Relaxed structures: I41/a NbO2(100) on I-42d CdSnAs2(101)

1 cell of NbO2(100) on 2 of CdSnAs2(101), with [001] along [010]; the film is strained by +2.3% and −1.6% in the plane and −0.4% along its normal. The learned potential PET-MAD placed the film on the substrate, for up to three pairs of terminations. DFT then relaxed up to 6 Å on each side of the interface, with the rest of the substrate held and the rest of the film rigid, and the same atoms of each slab alone.

The interface (40 As, 20 Cd, 64 Nb, 128 O and 20 Sn atoms), relaxed in r2SCAN+rVV10:
272
Lattice="6.1211 0 0 0 13.4611 0 0 0 69.12" pbc="T T F"
As 1.148 8.456 7.01
Cd 3.025 6.881 7.559
Cd 2.562 10.242 8.325
As 1.318 12.565 8.459
As 4.818 5.41 8.603
Sn 0.035 7.612 9.215
As 1.47 3.097 9.607
Sn 2.725 0.868 9.726
As 4.593 9.656 9.91
Sn 6.073 11.713 10.544
Sn 3.098 4.95 10.566
As 4.674 0.35 11.314
As 1.562 6.989 11.275
Cd 0.124 2.456 11.851
Cd 3.043 9.055 11.961
As 4.587 4.358 12.631
As 1.493 11.103 12.599
Cd 0 6.389 13.294
Cd 3.061 13.119 13.294
As 1.53 1.701 14
As 4.591 8.432 14
Sn 3.061 3.719 14.657
Sn 0 10.45 14.657
As 1.558 5.75 15.338
As 4.618 12.48 15.338
Sn 0 1.05 16.02
Sn 3.061 7.78 16.02
As 4.591 3.068 16.676
As 1.53 9.799 16.676
Cd 0 5.111 17.382
Cd 3.061 11.842 17.382
As 1.503 0.411 18.064
As 4.563 7.142 18.064
Cd 3.061 2.442 18.745
Cd 0 9.172 18.745
As 1.53 4.485 19.451
As 4.591 11.215 19.451
Sn 3.061 6.503 20.108
Sn 0 13.233 20.108
As 4.618 1.803 20.79
As 1.558 8.533 20.79
Sn 0 3.833 21.471
Sn 3.061 10.564 21.471
As 4.591 5.851 22.128
As 1.53 12.582 22.128
Cd 3.061 1.164 22.834
Cd 0 7.894 22.834
As 1.503 3.194 23.515
As 4.563 9.925 23.515
Cd 3.061 5.225 24.197
Cd 0 11.956 24.197
As 4.591 0.537 24.903
As 1.53 7.268 24.903
Sn 0 2.555 25.56
Sn 3.061 9.286 25.56
As 4.618 4.586 26.241
As 1.558 11.317 26.241
Sn 0 6.617 26.923
Sn 3.061 13.347 26.923
As 1.53 1.904 27.58
As 4.591 8.635 27.58
Cd 3.061 3.947 28.286
Cd 0 10.678 28.286
As 1.538 6.015 28.914
As 4.531 12.692 29.011
Cd 0.077 1.19 29.683
Cd 3.187 7.917 29.749
As 4.677 3.277 30.242
As 1.616 10.025 30.288
Sn 0.012 5.374 30.914
Sn 3.01 12.115 31.089
Sn 5.771 9.469 31.828
As 1.48 0.638 31.867
As 4.548 7.218 31.97
Sn 3.057 2.764 32.236
As 1.894 5.067 32.732
As 4.316 11.138 33.16
Cd 5.665 13.364 33.651
Cd 0.026 3.963 34.04
As 4.408 2.14 34.416
O 0.066 5.854 35.688
O 3.212 5.899 35.709
O 0.141 12.697 35.736
O 3.355 12.653 35.811
O 1.729 7.891 36.622
O 1.72 10.616 36.575
Nb 1.734 12.791 36.715
O 1.748 1.27 36.832
O 1.785 3.846 36.779
Nb 1.586 5.788 36.766
O 4.865 8.027 36.763
Nb 3.525 2.551 36.925
O 4.85 10.543 36.921
Nb 4.597 6.032 36.957
Nb 3.142 9.275 36.999
O 4.867 4.087 37.087
Nb 0.067 2.547 37.206
Nb 0.35 9.272 37.217
O 4.868 0.996 37.282
Nb 4.737 12.519 37.335
O 0.227 6.005 38.286
O 3.15 6.018 38.331
O 0.391 12.459 38.277
O 3.034 12.518 38.365
O 3.238 2.555 38.895
O 3.27 9.223 38.869
O 0.23 9.239 39.042
O 0.194 2.612 39.062
Nb 6.116 12.613 40.239
O 1.685 0.484 40.327
O 4.801 4.607 40.332
Nb 0.378 5.883 40.275
O 4.84 7.194 40.332
O 4.884 0.727 40.382
Nb 1.909 2.373 40.409
Nb 4.582 2.634 40.436
O 1.71 4.415 40.352
O 1.634 7.401 40.379
Nb 4.609 9.139 40.439
O 4.861 11.056 40.377
O 1.698 11.264 40.414
Nb 3.433 12.628 40.418
Nb 3.146 5.926 40.494
Nb 1.924 9.388 40.452
O 0.193 2.513 41.772
O 0.184 9.247 41.77
O 3.204 2.54 41.922
O 3.297 9.267 41.92
O 0.142 5.928 42.266
O 0.237 12.653 42.265
O 3.255 5.94 42.416
O 3.243 12.675 42.415
Nb 0.001 2.57 43.67
Nb 0.38 9.311 43.669
O 4.675 1.067 43.812
O 1.754 1.273 43.788
O 1.728 3.923 43.797
O 4.736 4.085 43.794
Nb 1.514 5.824 43.79
Nb 4.946 6.112 43.775
O 1.814 7.8 43.808
O 4.749 8.003 43.785
O 4.77 10.655 43.799
O 1.78 10.818 43.793
Nb 4.986 12.557 43.79
Nb 1.552 12.842 43.776
Nb 3.409 2.603 43.972
Nb 3.093 9.33 43.971
O 3.274 5.928 45.124
O 3.225 12.662 45.125
O 0.111 5.953 45.321
O 0.268 12.679 45.321
O 0.267 2.51 45.679
O 0.113 9.242 45.677
O 3.225 2.533 45.874
O 3.273 9.261 45.872
Nb 3.092 5.864 47.026
Nb 3.405 12.597 47.026
O 1.747 0.458 47.214
O 4.695 0.662 47.189
Nb 1.551 2.352 47.223
Nb 4.982 2.639 47.208
O 1.774 4.376 47.203
O 4.768 4.54 47.2
O 4.747 7.192 47.21
O 1.816 7.394 47.189
Nb 4.952 9.084 47.223
Nb 1.518 9.369 47.208
O 4.709 11.102 47.205
O 1.733 11.27 47.199
Nb 0.378 5.888 47.329
Nb 6.119 12.607 47.329
O 3.245 2.517 48.582
O 3.253 9.244 48.584
O 0.237 2.536 48.732
O 0.144 9.27 48.734
O 3.298 5.922 49.077
O 3.203 12.659 49.078
O 0.183 5.945 49.227
O 0.195 12.67 49.228
Nb 3.44 2.58 50.481
Nb 3.062 9.3 50.482
O 4.874 1.069 50.62
O 1.689 1.273 50.597
O 1.71 3.925 50.611
O 4.841 4.088 50.605
Nb 1.926 5.827 50.602
Nb 4.612 6.112 50.588
O 1.614 7.797 50.624
O 4.815 8.004 50.6
O 4.789 10.654 50.609
O 1.675 10.816 50.606
Nb 4.574 12.555 50.602
Nb 1.886 12.842 50.587
Nb 0.033 2.599 50.783
Nb 0.348 9.334 50.784
O 0.165 5.931 51.937
O 0.213 12.658 51.936
O 3.328 5.948 52.133
O 3.171 12.684 52.133
O 3.173 2.512 52.489
O 3.328 9.24 52.491
O 0.212 2.531 52.684
O 0.165 9.263 52.686
Nb 0.345 5.867 53.838
Nb 0.032 12.595 53.838
O 1.686 0.462 54.022
O 4.876 0.663 54.001
Nb 1.891 2.353 54.035
Nb 4.579 2.638 54.02
O 1.649 4.371 54.017
O 4.793 4.539 54.011
O 4.807 7.189 54.026
O 1.635 7.393 54.001
Nb 4.611 9.082 54.035
Nb 1.922 9.37 54.02
O 4.835 11.106 54.015
O 1.708 11.271 54.012
Nb 3.058 5.877 54.141
Nb 3.438 12.618 54.141
O 0.193 2.513 55.396
O 0.184 9.247 55.394
O 3.204 2.54 55.546
O 3.297 9.267 55.544
O 0.142 5.928 55.89
O 0.237 12.653 55.889
O 3.255 5.94 56.04
O 3.243 12.675 56.039
Nb 1.601 12.905 57.248
Nb 0.055 2.585 57.314
Nb 4.9 6.173 57.252
Nb 0.322 9.325 57.315
O 4.813 4.116 57.432
O 1.694 10.849 57.434
O 4.684 1.097 57.524
O 1.785 1.345 57.479
Nb 3.456 2.659 57.548
O 1.696 3.929 57.511
Nb 1.491 5.876 57.472
O 1.798 7.829 57.523
O 4.716 8.073 57.479
Nb 3.042 9.385 57.544
O 4.795 10.662 57.511
Nb 5.006 12.611 57.47
O 3.31 5.918 58.64
O 3.189 12.646 58.643
O 6.026 6.02 58.854
O 0.474 12.76 58.85
O 3.242 2.583 59.545
O 3.253 9.311 59.544
O 0.183 2.536 59.554
O 0.193 9.271 59.55
Nb 3.103 5.9 60.45
Nb 3.398 12.63 60.453
Nb 0.391 5.903 60.641
Nb 6.111 12.635 60.635
O 4.741 4.63 60.945
O 1.754 11.361 60.945
O 1.787 0.449 60.96
Nb 1.699 2.392 60.971
Nb 4.793 2.68 61.014
O 4.711 7.179 60.959
Nb 4.79 9.123 60.968
Nb 1.696 9.411 61.014
O 4.719 0.571 61.066
O 1.783 4.505 61.081
O 1.784 7.301 61.066
O 4.716 11.235 61.079
O 3.245 2.538 62.113
O 0.177 9.262 62.15
O 3.25 9.27 62.111
O 0.196 2.535 62.152

The strained slab of I41/a NbO2(100) alone (64 Nb and 128 O atoms), relaxed in r2SCAN+rVV10:
192
Lattice="6.1211 0 0 0 13.4611 0 0 0 40.32" pbc="T T F"
O 0.027 5.941 6.87
O 3.138 5.935 6.895
O 0.318 12.67 6.887
O 3.331 12.664 6.898
Nb 1.503 5.823 7.935
Nb 4.949 12.554 7.95
O 4.799 1.153 7.997
O 1.69 1.302 8.031
O 1.707 3.838 8.005
O 4.816 4.005 8.014
O 1.681 7.879 7.994
O 4.794 8.027 8.03
O 4.773 10.563 8.009
O 1.667 10.728 8.011
Nb 4.552 6.055 8.123
Nb 1.905 12.787 8.121
Nb 3.39 2.578 8.275
Nb 3.092 9.303 8.275
Nb 0.061 2.579 8.476
Nb 0.299 9.305 8.476
O 0.156 5.944 9.482
O 3.2 5.943 9.541
O 0.21 12.672 9.488
O 3.291 12.673 9.53
O 3.236 2.562 10.133
O 3.248 9.288 10.133
O 0.172 2.574 10.291
O 0.192 9.302 10.291
Nb 0.337 5.919 11.493
Nb 0.026 12.649 11.495
O 1.692 0.502 11.557
O 4.857 0.706 11.562
O 1.643 4.425 11.566
O 4.782 4.614 11.579
O 4.793 7.232 11.559
O 1.627 7.436 11.564
O 4.838 11.156 11.563
O 1.705 11.345 11.577
Nb 1.899 2.444 11.689
Nb 4.569 2.665 11.708
Nb 3.107 5.935 11.729
Nb 4.587 9.174 11.687
Nb 1.916 9.395 11.709
Nb 3.376 12.667 11.729
O 0.186 2.545 13.026
O 0.177 9.279 13.025
O 3.197 2.571 13.176
O 3.29 9.299 13.174
O 0.135 5.96 13.52
O 0.23 12.684 13.519
O 3.248 5.972 13.67
O 3.236 12.707 13.669
Nb 6.115 2.602 14.925
Nb 0.372 9.343 14.923
O 1.747 1.305 15.042
O 4.729 4.117 15.049
Nb 1.506 5.856 15.044
Nb 4.939 6.144 15.029
O 4.742 8.035 15.04
O 1.773 10.85 15.047
Nb 4.979 12.589 15.044
Nb 1.544 12.874 15.03
O 4.667 1.098 15.067
O 1.721 3.955 15.052
O 1.807 7.831 15.063
O 4.763 10.687 15.054
Nb 3.401 2.635 15.226
Nb 3.086 9.362 15.226
O 3.267 5.96 16.378
O 3.218 12.694 16.379
O 0.103 5.985 16.575
O 0.261 12.711 16.576
O 0.26 2.541 16.933
O 0.106 9.274 16.932
O 3.218 2.564 17.128
O 3.266 9.293 17.126
Nb 3.085 5.896 18.28
Nb 3.398 12.629 18.281
O 4.688 0.694 18.443
O 1.808 7.425 18.444
O 1.74 0.49 18.468
Nb 1.544 2.383 18.477
Nb 4.975 2.671 18.462
O 1.767 4.407 18.457
O 4.761 4.572 18.454
O 4.74 7.224 18.465
Nb 4.945 9.116 18.478
Nb 1.511 9.401 18.462
O 4.702 11.133 18.459
O 1.726 11.301 18.453
Nb 0.37 5.92 18.583
Nb 6.112 12.639 18.583
O 3.238 2.549 19.837
O 3.246 9.276 19.838
O 0.229 2.568 19.986
O 0.137 9.302 19.988
O 3.291 5.954 20.331
O 3.196 12.691 20.332
O 0.176 5.977 20.481
O 0.188 12.702 20.482
Nb 3.433 2.612 21.735
Nb 3.054 9.332 21.736
Nb 4.605 6.143 21.842
Nb 1.879 12.874 21.841
O 4.867 1.101 21.875
O 1.682 1.304 21.852
O 1.702 3.956 21.866
O 4.833 4.119 21.859
Nb 1.919 5.859 21.856
O 1.607 7.829 21.879
O 4.808 8.036 21.854
O 4.782 10.686 21.864
O 1.668 10.848 21.86
Nb 4.567 12.586 21.856
Nb 0.026 2.631 22.037
Nb 0.341 9.366 22.038
O 0.157 5.963 23.191
O 0.206 12.69 23.19
O 3.321 5.98 23.388
O 3.164 12.716 23.387
O 3.166 2.544 23.744
O 3.321 9.272 23.745
O 0.205 2.562 23.938
O 0.157 9.295 23.94
Nb 0.337 5.898 25.093
Nb 0.024 12.627 25.092
O 1.679 0.494 25.277
O 4.869 0.695 25.255
Nb 1.884 2.385 25.29
Nb 4.571 2.67 25.274
O 1.642 4.403 25.271
O 4.786 4.571 25.265
O 4.8 7.22 25.28
O 1.627 7.425 25.255
Nb 4.604 9.114 25.289
Nb 1.914 9.402 25.274
O 4.828 11.138 25.269
O 1.7 11.303 25.266
Nb 3.051 5.908 25.395
Nb 3.431 12.65 25.395
O 0.186 2.545 26.65
O 0.177 9.279 26.648
O 3.197 2.571 26.8
O 3.29 9.299 26.798
O 0.135 5.96 27.144
O 0.23 12.684 27.143
O 3.248 5.972 27.294
O 3.236 12.707 27.293
Nb 4.893 6.205 28.506
Nb 1.594 12.936 28.503
Nb 0.048 2.617 28.568
Nb 0.315 9.357 28.569
O 1.778 1.377 28.734
O 4.806 4.147 28.686
Nb 1.484 5.907 28.726
O 4.709 8.105 28.733
O 1.687 10.881 28.688
Nb 4.999 12.643 28.724
O 4.677 1.129 28.779
Nb 3.449 2.691 28.802
O 1.689 3.961 28.765
O 1.791 7.861 28.777
Nb 3.035 9.417 28.798
O 4.788 10.694 28.765
O 3.303 5.95 29.894
O 3.181 12.677 29.897
O 6.019 6.052 30.108
O 0.467 12.792 30.105
O 0.176 2.568 30.808
O 3.235 2.615 30.799
O 0.186 9.303 30.804
O 3.246 9.342 30.798
Nb 3.095 5.932 31.704
Nb 3.391 12.662 31.707
Nb 0.384 5.935 31.895
Nb 6.104 12.667 31.889
O 1.78 0.481 32.215
Nb 1.692 2.424 32.225
O 4.734 4.661 32.199
O 4.704 7.211 32.214
Nb 4.782 9.155 32.222
O 1.746 11.392 32.199
O 4.712 0.603 32.32
Nb 4.786 2.712 32.269
O 1.776 4.537 32.335
O 1.777 7.333 32.32
Nb 1.689 9.443 32.268
O 4.708 11.267 32.334
O 0.189 2.566 33.407
O 3.238 2.57 33.367
O 0.17 9.294 33.404
O 3.243 9.302 33.365

The interface (40 As, 20 Cd, 64 Nb, 128 O and 20 Sn atoms), relaxed in r2SCAN+rVV10:
272
Lattice="6.1211 0 0 0 13.4611 0 0 0 69.12" pbc="T T F"
As 1.148 8.456 7.025
Cd 3.025 6.881 7.574
Cd 2.562 10.242 8.34
As 1.318 12.565 8.474
As 4.818 5.41 8.618
Sn 0.035 7.612 9.229
As 1.47 3.097 9.622
Sn 2.725 0.868 9.74
As 4.593 9.656 9.925
Sn 3.098 4.95 10.58
Sn 6.073 11.713 10.559
As 4.674 0.35 11.329
As 1.562 6.989 11.29
Cd 0.124 2.456 11.866
Cd 3.043 9.055 11.975
As 4.587 4.358 12.646
As 1.493 11.103 12.614
Cd 0 6.389 13.308
Cd 3.061 13.119 13.308
As 1.53 1.701 14.014
As 4.591 8.432 14.014
Sn 3.061 3.719 14.671
Sn 0 10.45 14.671
As 1.558 5.75 15.353
As 4.618 12.48 15.353
Sn 0 1.05 16.034
Sn 3.061 7.78 16.034
As 4.591 3.068 16.691
As 1.53 9.799 16.691
Cd 0 5.111 17.397
Cd 3.061 11.842 17.397
As 1.503 0.411 18.078
As 4.563 7.142 18.078
Cd 3.061 2.442 18.76
Cd 0 9.172 18.76
As 1.53 4.485 19.466
As 4.591 11.215 19.466
Sn 3.061 6.503 20.123
Sn 0 13.233 20.123
As 4.618 1.803 20.804
As 1.558 8.533 20.804
Sn 0 3.833 21.486
Sn 3.061 10.564 21.486
As 4.591 5.851 22.143
As 1.53 12.582 22.143
Cd 3.061 1.164 22.849
Cd 0 7.894 22.849
As 1.503 3.194 23.53
As 4.563 9.925 23.53
Cd 3.061 5.225 24.212
Cd 0 11.956 24.212
As 4.591 0.537 24.917
As 1.53 7.268 24.917
Sn 0 2.555 25.575
Sn 3.061 9.286 25.575
As 4.618 4.586 26.256
As 1.558 11.317 26.256
Sn 0 6.617 26.937
Sn 3.061 13.347 26.937
As 1.53 1.904 27.594
As 4.591 8.635 27.594
Cd 3.061 3.947 28.3
Cd 0 10.678 28.3
As 1.542 6.016 28.928
As 4.534 12.694 29.027
Cd 0.096 1.177 29.707
Cd 3.196 7.914 29.767
As 4.699 3.273 30.238
As 1.623 10.024 30.298
Sn 0.023 5.37 30.933
Sn 3.014 12.112 31.104
Sn 5.782 9.46 31.84
As 1.491 0.635 31.902
As 4.556 7.211 31.989
Sn 3.082 2.762 32.227
As 1.922 5.062 32.736
As 4.316 11.12 33.172
Cd 5.646 13.347 33.676
Cd 0.093 3.928 34.065
As 4.425 2.144 34.419
O 0.206 5.851 35.701
O 3.367 5.883 35.73
O 0.106 12.696 35.782
O 3.325 12.674 35.802
O 1.641 10.612 36.531
O 1.664 7.889 36.601
Nb 1.747 12.782 36.729
O 1.69 3.832 36.781
Nb 1.849 5.771 36.752
O 4.733 8.022 36.758
O 1.681 1.255 36.853
Nb 3.483 2.529 36.903
O 4.751 10.539 36.901
Nb 4.943 6.035 37.005
Nb 3.061 9.285 36.974
O 4.739 4.075 37.066
Nb 0.004 2.535 37.178
Nb 0.283 9.264 37.187
O 4.746 0.984 37.297
Nb 4.818 12.505 37.354
O 0.288 5.983 38.311
O 3.209 6.035 38.309
O 3.061 12.424 38.315
O 0.402 12.485 38.361
O 3.204 9.236 38.849
O 3.199 2.587 38.886
O 0.138 2.601 39.041
O 0.195 9.257 39.012
O 1.691 0.486 40.296
O 1.657 4.432 40.33
O 4.76 4.612 40.337
Nb 3.057 5.939 40.299
O 4.813 7.196 40.304
Nb 3.441 12.611 40.275
O 4.842 0.728 40.413
Nb 1.863 2.375 40.377
Nb 4.557 2.639 40.413
O 1.557 7.4 40.38
Nb 4.574 9.138 40.39
Nb 1.885 9.384 40.441
O 4.854 11.056 40.388
O 1.69 11.259 40.431
Nb 6.119 12.618 40.436
Nb 0.293 5.885 40.547
O 0.189 2.537 41.709
O 0.141 9.264 41.711
O 3.147 2.512 41.906
O 3.304 9.247 41.907
O 3.304 5.955 42.264
O 3.149 12.684 42.263
O 0.14 5.933 42.46
O 0.188 12.665 42.457
Nb 0.007 2.601 43.612
Nb 0.321 9.329 43.612
O 4.852 1.071 43.775
O 1.662 1.273 43.796
O 1.683 3.925 43.785
O 4.811 4.09 43.789
Nb 1.897 5.826 43.793
Nb 4.587 6.114 43.809
O 1.611 7.803 43.774
O 4.783 8.007 43.799
O 4.769 10.657 43.785
O 1.625 10.825 43.791
Nb 4.554 12.557 43.794
Nb 1.867 12.842 43.809
Nb 3.414 2.577 43.915
Nb 3.034 9.319 43.915
O 0.16 5.948 45.168
O 0.169 12.682 45.169
O 3.273 5.929 45.318
O 3.18 12.656 45.32
O 0.213 2.543 45.663
O 0.118 9.268 45.663
O 3.219 2.52 45.813
O 3.231 9.256 45.814
Nb 0.355 5.885 47.066
Nb 6.098 12.626 47.068
O 1.73 0.461 47.185
O 4.65 0.668 47.21
Nb 1.527 2.354 47.174
Nb 4.962 2.638 47.188
O 1.756 4.378 47.191
O 4.746 4.541 47.197
O 4.725 7.192 47.183
O 1.79 7.396 47.206
Nb 4.922 9.084 47.173
Nb 1.49 9.372 47.188
O 4.712 11.111 47.192
O 1.704 11.272 47.195
Nb 3.069 5.866 47.369
Nb 3.384 12.592 47.37
O 3.201 2.534 48.523
O 3.25 9.268 48.521
O 0.244 2.517 48.719
O 0.086 9.242 48.718
O 0.089 5.953 49.075
O 0.243 12.686 49.076
O 3.249 5.934 49.269
O 3.201 12.663 49.272
Nb 3.381 2.599 50.424
Nb 3.068 9.331 50.424
O 4.671 1.072 50.586
O 1.723 1.277 50.611
O 1.709 3.926 50.597
O 4.685 4.094 50.602
Nb 1.494 5.827 50.606
Nb 4.928 6.112 50.621
O 1.792 7.802 50.587
O 4.723 8.003 50.608
O 4.744 10.656 50.597
O 1.75 10.82 50.601
Nb 4.958 12.556 50.605
Nb 1.527 12.844 50.62
Nb 6.095 2.588 50.727
Nb 0.353 9.308 50.727
O 3.229 5.952 51.981
O 3.221 12.679 51.98
O 0.12 5.925 52.132
O 0.212 12.66 52.13
O 3.179 2.537 52.475
O 3.274 9.274 52.474
O 0.171 2.525 52.626
O 0.159 9.251 52.625
Nb 3.038 5.895 53.88
Nb 3.416 12.615 53.878
O 1.665 0.462 53.995
O 4.85 0.665 54.018
Nb 1.862 2.353 53.985
Nb 4.55 2.641 54
O 1.651 4.38 54.004
O 4.765 4.542 54.007
O 4.791 7.192 53.997
O 1.59 7.399 54.022
Nb 4.588 9.084 53.986
Nb 1.902 9.369 54
O 4.816 11.108 54.003
O 1.686 11.271 54.009
Nb 0.324 5.862 54.182
Nb 0.009 12.596 54.181
O 0.189 2.537 55.333
O 0.141 9.264 55.335
O 3.147 2.512 55.53
O 3.304 9.247 55.531
O 3.304 5.955 55.888
O 3.149 12.684 55.887
O 0.14 5.933 56.084
O 0.188 12.665 56.081
Nb 0.033 2.646 57.259
Nb 4.636 6.174 57.289
Nb 0.293 9.376 57.259
Nb 1.82 12.903 57.292
O 4.905 1.098 57.456
O 1.641 1.349 57.471
Nb 3.44 2.586 57.494
O 1.711 3.946 57.48
O 4.782 4.114 57.46
Nb 1.921 5.882 57.488
O 1.547 7.829 57.456
O 4.804 8.083 57.472
Nb 3.007 9.323 57.495
O 4.736 10.677 57.483
O 1.656 10.847 57.462
Nb 4.529 12.613 57.487
O 0.113 5.946 58.676
O 0.216 12.676 58.674
O 3.499 6.033 58.878
O 2.956 12.763 58.883
O 3.229 2.506 59.51
O 0.153 2.57 59.539
O 3.217 9.238 59.509
O 0.174 9.301 59.54
Nb 0.314 5.895 60.481
Nb 0.016 12.625 60.478
Nb 3.019 5.895 60.669
Nb 3.432 12.626 60.677
Nb 1.684 2.383 60.943
Nb 4.753 9.113 60.938
O 1.632 0.443 60.977
Nb 4.797 2.679 60.99
O 4.779 4.628 60.957
O 4.814 7.174 60.977
Nb 1.641 9.409 60.995
O 1.667 11.359 60.963
O 4.817 0.558 61.115
O 1.634 4.492 61.092
O 1.631 7.29 61.112
O 4.819 11.221 61.088
O 0.173 2.535 62.134
O 3.223 2.535 62.078
O 0.149 9.263 62.135
O 3.222 9.266 62.078

The strained slab of I41/a NbO2(100) alone (64 Nb and 128 O atoms), relaxed in r2SCAN+rVV10:
192
Lattice="6.1211 0 0 0 13.4611 0 0 0 40.32" pbc="T T F"
O 0.057 5.909 6.893
O 3.145 5.917 6.934
O 0.28 12.639 6.906
O 3.307 12.65 6.959
O 1.691 1.14 8.01
O 4.791 1.289 8.02
O 4.81 3.813 8.017
O 1.697 3.967 7.97
Nb 1.5 6.026 8.042
O 4.819 7.847 8.022
O 1.724 8.004 8.014
O 1.704 10.531 8.022
O 4.815 10.683 7.972
Nb 4.913 12.761 8.031
Nb 4.606 5.797 8.069
Nb 1.799 12.524 8.102
Nb 3.107 2.558 8.268
Nb 3.404 9.277 8.267
Nb 0.307 2.555 8.473
Nb 0.079 9.269 8.473
O 0.178 5.904 9.513
O 3.188 5.902 9.545
O 0.22 12.638 9.501
O 3.322 12.635 9.547
O 3.321 2.58 10.122
O 3.196 9.306 10.123
O 0.173 2.568 10.291
O 0.219 9.294 10.289
O 1.726 0.504 11.535
Nb 3.061 5.914 11.549
O 4.785 7.236 11.536
Nb 3.45 12.644 11.546
O 4.901 0.688 11.573
Nb 1.917 2.45 11.65
O 1.598 4.424 11.576
O 4.786 4.612 11.6
O 1.61 7.42 11.579
O 4.918 11.155 11.568
O 1.724 11.343 11.597
Nb 4.605 2.662 11.707
Nb 4.596 9.181 11.651
Nb 1.909 9.391 11.707
Nb 0.29 5.926 11.772
Nb 0.101 12.657 11.774
O 0.22 2.554 12.973
O 0.171 9.281 12.974
O 3.177 2.528 13.169
O 3.335 9.264 13.17
O 3.334 5.972 13.528
O 3.18 12.7 13.526
O 0.171 5.949 13.723
O 0.219 12.681 13.721
Nb 0.038 2.617 14.875
Nb 0.351 9.346 14.875
O 4.883 1.088 15.038
O 1.714 3.942 15.049
O 1.641 7.819 15.037
O 4.8 10.673 15.048
O 1.693 1.289 15.059
O 4.841 4.106 15.052
Nb 1.928 5.842 15.057
Nb 4.618 6.13 15.072
O 4.814 8.024 15.062
O 1.655 10.841 15.054
Nb 4.585 12.574 15.057
Nb 1.898 12.859 15.072
Nb 3.444 2.594 15.178
Nb 3.065 9.335 15.178
O 0.191 5.965 16.431
O 0.199 12.699 16.433
O 3.304 5.945 16.581
O 3.211 12.672 16.583
O 0.244 2.559 16.926
O 0.148 9.284 16.927
O 3.25 2.537 17.076
O 3.262 9.272 17.077
Nb 0.386 5.901 18.33
Nb 0.007 12.642 18.331
O 1.761 0.478 18.449
Nb 1.558 2.37 18.437
O 4.756 7.209 18.446
Nb 4.953 9.1 18.436
O 4.681 0.684 18.473
Nb 4.993 2.655 18.451
O 1.786 4.394 18.454
O 4.777 4.557 18.46
O 1.82 7.412 18.469
Nb 1.52 9.388 18.451
O 4.742 11.127 18.455
O 1.735 11.289 18.458
Nb 3.1 5.882 18.632
Nb 3.415 12.609 18.633
O 3.232 2.55 19.786
O 3.28 9.284 19.785
O 0.274 2.533 19.982
O 0.117 9.259 19.982
O 0.119 5.97 20.338
O 0.274 12.703 20.34
O 3.279 5.951 20.533
O 3.232 12.68 20.535
Nb 3.412 2.615 21.687
Nb 3.099 9.348 21.687
O 4.702 1.089 21.849
O 1.753 1.293 21.874
O 1.739 3.943 21.86
O 4.716 4.111 21.866
Nb 1.524 5.843 21.869
Nb 4.958 6.128 21.884
O 1.822 7.819 21.85
O 4.753 8.02 21.871
O 4.774 10.672 21.861
O 1.781 10.836 21.864
Nb 4.988 12.573 21.869
Nb 1.557 12.861 21.884
Nb 0.004 2.605 21.99
Nb 0.384 9.325 21.99
O 3.26 5.968 23.245
O 3.251 12.695 23.243
O 0.15 5.942 23.395
O 0.243 12.676 23.393
O 3.209 2.554 23.738
O 3.304 9.29 23.738
O 0.201 2.542 23.889
O 0.189 9.267 23.888
Nb 3.068 5.912 25.143
Nb 3.446 12.632 25.142
Nb 1.892 2.37 25.248
Nb 4.618 9.101 25.249
O 1.695 0.478 25.258
O 4.881 0.682 25.281
Nb 4.58 2.658 25.263
O 1.682 4.396 25.267
O 4.795 4.558 25.27
O 4.821 7.208 25.261
O 1.62 7.415 25.285
Nb 1.932 9.385 25.263
O 4.847 11.125 25.266
O 1.716 11.288 25.272
Nb 0.354 5.878 25.445
Nb 0.039 12.613 25.444
O 0.22 2.554 26.597
O 0.171 9.281 26.598
O 3.177 2.528 26.793
O 3.335 9.264 26.794
O 3.334 5.972 27.152
O 3.18 12.7 27.15
O 0.171 5.949 27.347
O 0.219 12.681 27.345
Nb 0.064 2.662 28.522
Nb 0.323 9.392 28.522
Nb 4.667 6.19 28.552
Nb 1.851 12.919 28.555
O 4.935 1.115 28.719
O 1.671 1.365 28.734
O 1.741 3.962 28.744
O 4.812 4.13 28.723
O 1.578 7.846 28.719
O 4.834 8.099 28.735
O 4.766 10.694 28.747
O 1.687 10.863 28.725
Nb 3.47 2.602 28.757
Nb 1.951 5.899 28.751
Nb 3.038 9.339 28.758
Nb 4.559 12.63 28.751
O 0.143 5.962 29.939
O 0.247 12.692 29.937
O 3.529 6.049 30.141
O 2.986 12.78 30.146
O 3.26 2.522 30.773
O 0.183 2.587 30.803
O 0.205 9.317 30.803
O 3.248 9.255 30.773
Nb 0.345 5.911 31.744
Nb 0.046 12.641 31.741
Nb 3.049 5.911 31.932
Nb 3.462 12.643 31.941
O 1.663 0.46 32.241
Nb 1.714 2.4 32.206
O 4.809 4.644 32.221
O 4.845 7.19 32.24
Nb 4.784 9.129 32.202
O 1.698 11.376 32.226
Nb 4.827 2.696 32.254
Nb 1.671 9.426 32.258
O 4.848 0.574 32.378
O 1.665 4.508 32.356
O 1.662 7.306 32.375
O 4.849 11.238 32.352
O 3.253 2.552 33.342
O 3.252 9.283 33.342
O 0.204 2.551 33.398
O 0.179 9.28 33.398
